Relaxed crystal structures

Ru2NbAl (Fm-3m), relaxed in r2SCAN+rVV10:
{"group": "Fm-3m", "cell": {"a": 6.141}, "sites": [["Ru", "8c", 0.25, 0.25, 0.25], ["Nb", "4a", 0, 0, 0], ["Al", "4b", 0.5, 0.5, 0.5]]}

TaB (Cmcm), relaxed in r2SCAN+rVV10:
{"group": "Cmcm", "cell": {"a": 3.272, "b": 8.667, "c": 3.15}, "sites": [["Ta", "4c", 0, 0.1456, 0.25], ["B", "4c", 0, 0.4398, 0.25]]}

RuB (P-6m2), relaxed in r2SCAN+rVV10:
{"group": "P-6m2", "cell": {"a": 2.851, "c": 2.842}, "sites": [["Ru", "1a", 0, 0, 0], ["B", "1d", "1/3", "2/3", 0.5]]}
